Relaxed structures from a DFT study of ZnEt2 adsorbed on bare monoclinic HfO2(-111)

They can include metastable forms and reference structures, such as a clean host or a free molecule. Learned potentials proposed many of the starting structures, and made any amorphous part.

A slab (C4H10Hf36O72Zn), relaxed in r2SCAN+rVV10 with the first 36 atoms held:
123
Lattice="11.8704 0 0 -4.9449 11.0328 0 0 0 33" pbc="T T F"
O 7.925 3.174 5
O 2.319 6.852 5
O -3.286 10.529 5
O 10.59 0.415 5.448
O 4.985 4.093 5.448
O -0.62 7.771 5.448
O 4.385 0.5 5.553
O -1.22 4.177 5.553
O 5.045 7.855 5.553
O 8.164 0.628 5.949
Hf 9.442 2.306 5.904
O 2.559 4.306 5.949
Hf 3.837 5.984 5.904
O -3.046 7.983 5.949
Hf -1.768 9.662 5.904
O 1.771 1.988 6.135
O 8.036 5.665 6.135
O 2.431 9.343 6.135
Hf 3.791 2.556 6.16
Hf -1.815 6.234 6.16
Hf 4.451 9.911 6.16
Hf 6.25 0.095 6.445
Hf 0.579 0.316 6.425
Hf 0.645 3.773 6.445
Hf 6.844 3.994 6.425
Hf 6.91 7.45 6.445
Hf 1.239 7.671 6.425
O 5.826 2.099 6.943
O 0.221 5.776 6.943
O 6.486 9.454 6.943
O -0.571 2.208 7.154
O 5.695 5.886 7.154
O 0.089 9.564 7.154
O 8.513 3.061 7.492
O 2.908 6.738 7.492
O -2.697 10.416 7.492
O 3.737 2.904 8.128
O -1.864 6.577 8.128
O 4.401 10.254 8.128
O 6.639 0.179 8.495
O 1.036 3.863 8.499
O 7.297 7.54 8.497
O 0.226 0.265 8.731
O 6.488 3.947 8.738
O 0.889 7.617 8.737
Hf 5.485 2.028 9.036
Hf -0.116 5.699 9.032
Hf 6.148 9.382 9.03
O 4.212 0.427 9.171
O -1.392 4.109 9.178
O 4.868 7.789 9.181
Hf -0.284 2.245 9.272
Hf 5.973 5.931 9.296
Hf 0.377 9.597 9.269
Hf 8.538 3.536 9.491
Hf 2.938 7.215 9.504
Hf -2.668 10.899 9.497
O 9.65 1.674 9.58
O 4.042 5.352 9.601
O -1.56 9.024 9.583
Hf 8.373 0.087 9.733
Hf 2.772 3.75 9.748
Hf -2.836 7.441 9.73
O 1.759 1.837 10.041
O 8.028 5.519 10.035
O 2.43 9.192 10.043
O 7.229 1.925 10.265
O 1.621 5.602 10.291
O -3.989 9.276 10.277
O 4.484 2.845 10.636
O -1.106 6.538 10.637
O 5.18 10.24 10.64
O -0.246 2.758 11.274
O 6.027 6.481 11.294
O 0.416 10.117 11.265
O 8.847 3.582 11.614
O -2.371 10.918 11.607
O 3.254 7.26 11.658
O 8.034 0.035 11.812
O 2.422 3.68 11.84
O -3.171 7.367 11.824
Hf 1.422 1.791 12.34
Hf 7.61 2.02 12.329
Hf 7.704 5.449 12.267
Hf 2.012 5.689 12.334
Hf 2.075 9.16 12.318
Hf -3.589 9.365 12.325
O 6.459 3.811 12.425
O 0.863 7.493 12.51
O 0.229 0.122 12.593
Hf 4.473 3.207 12.625
Hf -1.137 6.913 12.6
Hf 5.134 10.629 12.598
O 5.717 1.47 12.832
Hf -1.172 3.488 12.869
O 0.114 5.18 12.887
Hf 5.075 7.234 12.921
O 6.385 8.844 12.918
Hf -0.522 10.832 12.862
O 9.505 1.61 13.2
O 3.919 5.227 13.158
O -1.729 8.959 13.219
O 3.267 1.65 13.319
O -2.33 5.365 13.302
O 3.937 9.112 13.277
O 0.339 2.601 13.77
O 6.621 6.183 13.77
O 0.991 9.943 13.764
H 2.388 7.096 14.527
H 7.542 3.329 14.59
H 4.923 2.651 14.955
Zn 5.209 5.305 15.014
H 4.694 8.04 15.27
H 7.111 1.864 15.509
C 6.996 2.953 15.471
C 5.533 3.406 15.479
C 2.797 7.04 15.55
C 4.325 7.048 15.57
H 2.396 6.121 15.986
H 2.34 7.89 16.064
H 7.546 3.366 16.318
H 5.138 3.307 16.497
H 4.665 7.001 16.613

A slab (C4H10Hf36O72Zn), relaxed in r2SCAN+rVV10 with the first 36 atoms held:
123
Lattice="11.8704 0 0 -4.9449 11.0328 0 0 0 33" pbc="T T F"
O 7.925 3.174 5
O 2.319 6.852 5
O -3.286 10.529 5
O 10.59 0.415 5.448
O 4.985 4.093 5.448
O -0.62 7.771 5.448
O 4.385 0.5 5.553
O -1.22 4.177 5.553
O 5.045 7.855 5.553
O 8.164 0.628 5.949
Hf 9.442 2.306 5.904
O 2.559 4.306 5.949
Hf 3.837 5.984 5.904
O -3.046 7.983 5.949
Hf -1.768 9.662 5.904
O 1.771 1.988 6.135
O 8.036 5.665 6.135
O 2.431 9.343 6.135
Hf 3.791 2.556 6.16
Hf -1.815 6.234 6.16
Hf 4.451 9.911 6.16
Hf 6.25 0.095 6.445
Hf 0.579 0.316 6.425
Hf 0.645 3.773 6.445
Hf 6.844 3.994 6.425
Hf 6.91 7.45 6.445
Hf 1.239 7.671 6.425
O 5.826 2.099 6.943
O 0.221 5.776 6.943
O 6.486 9.454 6.943
O -0.571 2.208 7.154
O 5.695 5.886 7.154
O 0.089 9.564 7.154
O 8.513 3.061 7.492
O 2.908 6.738 7.492
O -2.697 10.416 7.492
O 3.741 2.899 8.128
O -1.868 6.582 8.128
O 4.401 10.254 8.128
O 6.637 0.185 8.497
O 1.034 3.857 8.495
O 7.301 7.541 8.499
O 0.229 0.261 8.737
O 6.491 3.943 8.73
O 0.883 7.625 8.738
Hf 5.488 2.027 9.03
Hf -0.121 5.705 9.036
Hf 6.149 9.377 9.032
O 4.208 0.434 9.182
O -1.393 4.105 9.171
O 4.873 7.786 9.178
Hf -0.284 2.242 9.269
Hf 5.981 5.923 9.272
Hf 0.368 9.608 9.296
Hf 8.542 3.543 9.496
Hf 2.933 7.214 9.491
Hf -2.667 10.893 9.505
O 9.65 1.669 9.583
O 4.045 5.351 9.58
O -1.564 9.029 9.601
Hf 8.374 0.086 9.73
Hf 2.767 3.764 9.733
Hf -2.833 7.427 9.749
O 1.77 1.836 10.043
O 8.024 5.515 10.041
O 2.423 9.197 10.034
O 7.221 1.921 10.277
O 1.624 5.603 10.265
O -3.984 9.28 10.291
O 4.52 2.884 10.64
O -1.121 6.522 10.636
O 5.16 10.215 10.637
O -0.244 2.761 11.265
O 6.019 6.436 11.274
O 0.422 10.158 11.293
O 8.839 3.562 11.607
O 3.242 7.26 11.614
O -2.351 10.937 11.658
O 8.039 0.011 11.824
O 2.429 3.712 11.813
O -3.184 7.358 11.84
Hf 1.415 1.805 12.318
Hf 7.622 2.01 12.324
Hf 7.688 5.468 12.34
Hf 2.005 5.697 12.329
Hf 2.099 9.126 12.266
Hf -3.593 9.366 12.334
O 0.854 7.488 12.424
O 0.203 0.137 12.509
Hf 4.474 3.273 12.598
O 6.494 3.8 12.593
Hf -1.132 6.884 12.625
Hf 5.129 10.591 12.6
O 0.112 5.147 12.832
O 5.725 1.489 12.918
Hf -1.183 3.477 12.861
Hf 5.093 7.165 12.87
O 6.38 8.857 12.888
Hf -0.53 10.912 12.921
O 9.481 1.604 13.219
O 3.9 5.287 13.2
O -1.686 8.904 13.158
O 3.277 1.757 13.278
O -2.338 5.328 13.319
O 3.935 9.042 13.302
O 0.33 2.587 13.763
O 6.604 6.278 13.77
O 1.015 9.86 13.77
H -3.218 10.781 14.527
H 1.936 7.008 14.592
H -0.684 6.324 14.957
Zn -0.398 8.981 15.009
H 4.03 0.687 15.271
H 1.505 5.543 15.51
C 1.388 6.631 15.472
C -0.075 7.082 15.478
C -2.807 10.712 15.549
C -1.28 10.725 15.567
H -3.207 9.788 15.975
H 1.679 0.524 16.072
H 1.937 7.045 16.32
H -0.468 6.987 16.497
H -0.938 10.675 16.61

A slab (C4H10Hf36O72Zn), relaxed in r2SCAN+rVV10 with the first 36 atoms held:
123
Lattice="11.8704 0 0 -4.9449 11.0328 0 0 0 33" pbc="T T F"
O 7.925 3.174 5
O 2.319 6.852 5
O -3.286 10.529 5
O 10.59 0.415 5.448
O 4.985 4.093 5.448
O -0.62 7.771 5.448
O 4.385 0.5 5.553
O -1.22 4.177 5.553
O 5.045 7.855 5.553
O 8.164 0.628 5.949
Hf 9.442 2.306 5.904
O 2.559 4.306 5.949
Hf 3.837 5.984 5.904
O -3.046 7.983 5.949
Hf -1.768 9.662 5.904
O 1.771 1.988 6.135
O 8.036 5.665 6.135
O 2.431 9.343 6.135
Hf 3.791 2.556 6.16
Hf -1.815 6.234 6.16
Hf 4.451 9.911 6.16
Hf 6.25 0.095 6.445
Hf 0.579 0.316 6.425
Hf 0.645 3.773 6.445
Hf 6.844 3.994 6.425
Hf 6.91 7.45 6.445
Hf 1.239 7.671 6.425
O 5.826 2.099 6.943
O 0.221 5.776 6.943
O 6.486 9.454 6.943
O -0.571 2.208 7.154
O 5.695 5.886 7.154
O 0.089 9.564 7.154
O 8.513 3.061 7.492
O 2.908 6.738 7.492
O -2.697 10.416 7.492
O 3.739 2.896 8.128
O -1.864 6.571 8.126
O 4.396 10.256 8.133
O 6.643 0.184 8.501
O 1.03 3.861 8.498
O 7.296 7.536 8.494
O 0.223 0.271 8.737
O 6.492 3.936 8.737
O 0.887 7.619 8.73
Hf 5.49 2.021 9.032
Hf -0.115 5.702 9.029
Hf 6.141 9.386 9.037
O 4.215 0.43 9.177
O -1.394 4.111 9.196
O 4.872 7.784 9.179
Hf -0.294 2.252 9.303
Hf 5.98 5.918 9.268
Hf 0.377 9.599 9.272
Hf 8.542 3.535 9.504
Hf 2.936 7.218 9.498
Hf -2.671 10.897 9.487
O 9.641 1.674 9.593
O 4.043 5.344 9.581
O -1.562 9.029 9.576
Hf 2.767 3.759 9.733
Hf -2.837 7.44 9.724
Hf 8.38 0.071 9.758
O 1.761 1.841 10.038
O 8.034 5.514 10.033
O 2.42 9.19 10.045
O 7.226 1.921 10.292
O 1.615 5.596 10.277
O -3.982 9.285 10.258
O 4.495 2.855 10.637
O -1.082 6.566 10.635
O 5.165 10.221 10.654
O -0.251 2.756 11.311
O 6.017 6.429 11.262
O 0.406 10.103 11.277
O 3.229 7.235 11.609
O -2.372 10.938 11.605
O 8.851 3.59 11.66
O 2.427 3.684 11.827
O -3.176 7.381 11.799
O 3.074 11.027 11.846
Hf 1.428 1.764 12.287
Hf 7.611 2.01 12.331
Hf 7.675 5.478 12.31
Hf 2.012 5.683 12.326
Hf 2.079 9.142 12.342
Hf -3.599 9.366 12.306
O 6.458 3.81 12.496
O 0.226 0.105 12.562
Hf 4.462 3.232 12.6
Hf -1.135 6.95 12.593
O 0.885 7.475 12.602
Hf 5.133 10.55 12.654
O 6.378 8.803 12.819
O 5.714 1.498 12.888
Hf -1.208 3.565 12.94
O 0.11 5.163 12.903
Hf 5.08 7.144 12.862
Hf -0.516 10.842 12.87
O 9.519 1.548 13.127
O 3.87 5.274 13.221
O -1.728 8.97 13.209
O 3.271 1.681 13.306
O -2.334 5.446 13.273
O 3.927 8.997 13.319
O 0.349 2.513 13.79
O 6.59 6.249 13.76
O 0.993 9.955 13.771
H 7.949 3.512 14.482
H 5.901 9.968 14.903
Zn 10.776 1.629 14.954
H -1.616 4.438 15.277
C 8.378 3.374 15.488
C 9.905 3.418 15.484
H 3.493 10.643 15.59
C 5.685 10.801 15.594
H 8.008 2.41 15.851
H 7.907 4.164 16.081
C 4.336 10.544 16.28
H 6.502 10.686 16.317
H 10.264 3.274 16.514
H 4.27 9.539 16.709
H 9.113 0.222 17.093

A slab (C4H10Hf36O72Zn), relaxed in r2SCAN+rVV10 with the first 36 atoms held:
123
Lattice="11.8704 0 0 -4.9449 11.0328 0 0 0 33" pbc="T T F"
O 7.925 3.174 5
O 2.319 6.852 5
O -3.286 10.529 5
O 10.59 0.415 5.448
O 4.985 4.093 5.448
O -0.62 7.771 5.448
O 4.385 0.5 5.553
O -1.22 4.177 5.553
O 5.045 7.855 5.553
O 8.164 0.628 5.949
Hf 9.442 2.306 5.904
O 2.559 4.306 5.949
Hf 3.837 5.984 5.904
O -3.046 7.983 5.949
Hf -1.768 9.662 5.904
O 1.771 1.988 6.135
O 8.036 5.665 6.135
O 2.431 9.343 6.135
Hf 3.791 2.556 6.16
Hf -1.815 6.234 6.16
Hf 4.451 9.911 6.16
Hf 6.25 0.095 6.445
Hf 0.579 0.316 6.425
Hf 0.645 3.773 6.445
Hf 6.844 3.994 6.425
Hf 6.91 7.45 6.445
Hf 1.239 7.671 6.425
O 5.826 2.099 6.943
O 0.221 5.776 6.943
O 6.486 9.454 6.943
O -0.571 2.208 7.154
O 5.695 5.886 7.154
O 0.089 9.564 7.154
O 8.513 3.061 7.492
O 2.908 6.738 7.492
O -2.697 10.416 7.492
O 3.74 2.897 8.129
O -1.869 6.578 8.132
O 4.4 10.258 8.121
O 6.633 0.185 8.494
O 1.034 3.861 8.497
O 7.303 7.535 8.498
O 0.226 0.266 8.738
O 6.495 3.945 8.733
O 0.884 7.619 8.731
Hf 5.486 2.024 9.031
Hf -0.121 5.706 9.031
Hf 6.155 9.377 9.034
O 4.211 0.432 9.195
O -1.394 4.109 9.177
O 4.876 7.782 9.173
Hf -0.29 2.248 9.284
Hf 5.982 5.921 9.273
Hf 0.374 9.598 9.273
Hf 8.543 3.544 9.502
Hf 2.937 7.222 9.496
Hf -2.676 10.88 9.499
O 9.652 1.671 9.6
O 4.043 5.351 9.578
O -1.562 9.027 9.58
Hf 8.369 0.076 9.726
Hf 2.772 3.769 9.732
Hf -2.842 7.443 9.754
O 1.768 1.836 10.038
O 2.419 9.194 10.032
O 8.032 5.516 10.054
O 7.226 1.929 10.276
O 1.617 5.601 10.276
O -3.983 9.277 10.285
O 4.52 2.887 10.639
O -1.091 6.558 10.646
O 5.13 10.193 10.614
O -0.228 2.805 11.284
O 6.012 6.423 11.276
O 0.417 10.101 11.277
O 8.859 3.569 11.634
O 3.234 7.248 11.61
O -2.366 10.936 11.634
O 8.03 0.007 11.818
O 2.437 3.687 11.819
O -3.184 7.388 11.84
Hf 1.45 1.768 12.258
Hf 7.624 2.007 12.323
Hf 7.683 5.482 12.344
Hf 2.016 5.683 12.327
Hf 2.084 9.139 12.338
O 0.166 0.153 12.374
Hf -3.591 9.385 12.383
Hf 4.481 3.237 12.606
O 6.502 3.803 12.611
Hf -1.127 6.92 12.61
O 0.893 7.467 12.605
Hf 5.118 10.586 12.571
O 6.359 8.857 12.844
O 5.719 1.488 12.852
Hf -1.188 3.5 12.894
O 0.124 5.144 12.907
Hf 5.082 7.17 12.867
Hf -0.502 10.832 12.875
O 9.498 1.577 13.205
O 3.878 5.285 13.219
O -1.662 8.928 13.176
O 3.287 1.708 13.3
O -2.326 5.386 13.294
O 3.93 9.036 13.315
O 0.353 2.505 13.773
O 6.6 6.296 13.77
O 1.012 9.956 13.772
H -3.043 10.964 14.245
H -4.373 9.893 14.796
H 9.584 3.168 15.103
C -3.674 10.687 15.107
H -0.838 4.219 15.329
Zn 0.213 1.31 15.482
C -1.577 3.584 15.838
H -2.186 9.298 15.936
C -2.769 10.177 16.227
H 9.692 4.269 16.444
H -2.063 10.948 16.546
C -0.902 2.459 16.616
H 10.212 1.866 17.138
H -3.358 9.906 17.106
H -0.272 2.891 17.401
